Relaxed point defects in Ag3GeO4 (P-43n)

Each is one defect in a periodic cell, named by the atoms that it adds and removes. Nearby atoms may have rearranged, and its site needn't be the most stable one. Unless it was free, the lattice is the bulk crystal's, which may come from another functional.

One O vacancy (Ag24Ge8O31, net moment 5.1 μB), relaxed in r2SCAN:
63
Lattice="6.0282 -6.0282 -6.0282 6.0282 6.0282 -6.0282 6.0282 6.0282 6.0282" pbc="T T T"
Ag 10.751 0.005 -8.95
O 8.057 2.068 -8.037
Ag 12.092 3.001 -7.284
O 7.055 -0.982 -7.004
O 11.08 1.027 -7.01
Ag 9.03 -1.255 -5.993
Ag 9.035 1.704 -5.998
Ag 15.133 4.361 -5.999
Ag 9.135 4.723 -6.024
O 6.991 1.025 -4.961
O 11.075 5.052 -5.001
O 5.114 5.102 -4.916
Ag 6.002 3.028 -4.649
Ag 6.061 -3.238 -4.381
Ag 12.087 3.007 -4.324
O 7.898 -2.087 -4.049
O 4.058 1.947 -4.011
O 10.048 2.028 -3.96
O 7.983 4.048 -4.04
O 14.125 4.019 -4
Ag 7.675 6.061 -3.238
Ge 3.063 -2.978 -3.055
Ag 4.457 -0.01 -3.033
Ag 7.454 -0.027 -3.028
Ag 10.389 0.029 -2.952
Ge 3.05 2.974 -2.965
Ge 9.002 3.063 -2.978
Ag 10.801 6.063 -3.027
Ag 13.761 6.059 -3.021
O 4.113 -1.962 -2.062
O 8.008 7.898 -2.087
O 1.988 1.955 -1.98
O 7.975 2.017 -1.97
O 9.995 4.113 -1.962
O 4.066 3.967 -1.915
Ag 12.085 9.105 -1.667
Ag 6.018 2.995 -1.571
Ag 12.061 3.106 -1.305
O 4.997 1.022 -1.085
O 7.046 -1.026 -1.046
O 7.05 4.943 -1.031
O 11.011 7.046 -1.026
O 1.112 -0.915 -0.926
O 11.13 1.112 -0.915
Ge 6.037 0.028 -0.047
Ag 9.056 1.379 -0.026
Ag 2.79 1.647 0.033
Ag 9.023 4.457 -0.01
Ge 6.056 5.982 0.009
Ge 12.01 6.037 0.028
Ag 9.029 7.454 -0.027
Ge 0.08 0.08 0.08
O 7.053 1.067 0.963
O 5.002 4.982 1.018
O 10.972 4.997 1.022
O 7.095 6.991 1.025
Ag 6.001 3 1.426
O 3.942 1.979 1.87
O 8.045 4.058 1.947
O 10.076 1.988 1.955
Ge 2.972 2.972 2.972
Ag 7.407 6.002 3.028
O 3.991 3.991 3.991
